Relaxed point defects in HgMg2F6 (P42/mnm)

Each is one defect in a periodic cell, named by the atoms that it adds and removes. Nearby atoms may have rearranged, and its site needn't be the most stable one. Unless it was free, the lattice is the bulk crystal's, which may come from another functional.

One F vacancy (F59Hg10Mg20, net moment 1 μB), relaxed in r2SCAN+rVV10:
89
Lattice="0 4.8292 9.6532 9.6583 -4.8292 0 4.8292 14.4875 9.6532" pbc="T T T"
Mg 7.276 -2.403 1.621
F 5.882 -0.982 1.83
F 3.789 1.011 1.819
F 6.194 1.426 3.026
F 8.246 -1.405 3.062
F 1.404 1.384 3.053
F 3.435 3.464 3.097
Mg 4.824 -0.005 3.21
Mg 9.642 -0.016 3.181
Hg 11.934 2.289 4.73
F 3.952 0.834 4.831
F 8.886 0.89 4.81
Hg 7.247 2.397 4.84
F 0.896 4.038 4.807
F 5.685 3.996 4.838
F 3.973 5.671 4.842
Hg 2.376 2.398 4.916
Mg 9.635 -0.028 6.471
Mg 4.835 4.829 6.457
Mg 9.665 4.843 6.462
F 3.416 8.263 6.488
F 6.197 1.435 6.642
F 11.05 1.377 6.644
F 8.272 3.444 6.629
F 6.22 6.247 6.629
F 3.45 3.415 6.687
F 8.599 0.994 7.802
F 0.998 3.755 7.797
F 10.677 3.786 7.834
F 5.885 3.851 7.838
F 8.627 5.845 7.847
F 3.802 5.852 7.842
Mg 2.471 7.292 7.852
F 5.737 8.588 7.881
F 3.8 10.616 7.856
Mg 7.268 2.422 8.034
Mg 7.22 7.24 8.041
Mg 12.171 7.336 8.053
Hg 0.427 5.235 9.647
F 11.311 6.433 9.633
F 13.035 8.19 9.629
F 6.35 1.678 9.655
F 3.213 3.269 9.671
F 8.156 3.27 9.653
Hg 4.838 4.774 9.659
Hg 9.706 4.897 9.652
F 6.35 6.413 9.66
F 2.975 7.819 9.655
F 8.085 8.068 9.659
Hg 4.724 9.591 9.654
Hg 9.688 9.658 9.656
F 6.412 11.144 9.671
Mg 12.18 7.343 11.202
Mg 7.221 7.244 11.277
Mg 7.206 12.042 11.278
Mg 2.449 7.27 11.447
F 5.779 8.627 11.433
F 3.836 10.653 11.442
F 10.64 3.745 11.458
F 8.597 5.818 11.46
F 10.687 8.647 11.468
F 8.627 10.654 11.453
F 13.444 10.661 11.488
F 5.829 13.427 11.499
F 11.059 6.195 12.51
F 11.023 11.067 12.63
F 8.283 13.065 12.645
F 8.237 8.262 12.662
F 6.248 11.024 12.698
F 3.426 13.056 12.718
Mg 9.642 9.658 12.842
Mg 4.81 14.466 12.832
Mg 4.846 9.671 12.881
F 10.507 8.831 14.476
F 8.854 10.537 14.484
F 13.679 10.53 14.471
Hg 11.987 11.989 14.473
Hg 7.271 12.103 14.482
F 5.701 13.664 14.474
F 10.486 13.656 14.496
Mg 4.82 14.473 16.075
Mg 9.65 14.501 16.121
F 13.098 13.049 16.203
F 8.23 13.117 16.335
F 6.235 15.814 16.345
F 11.068 11.065 16.361
F 10.7 13.498 17.49
F 8.647 15.507 17.52
Mg 7.212 16.874 17.726
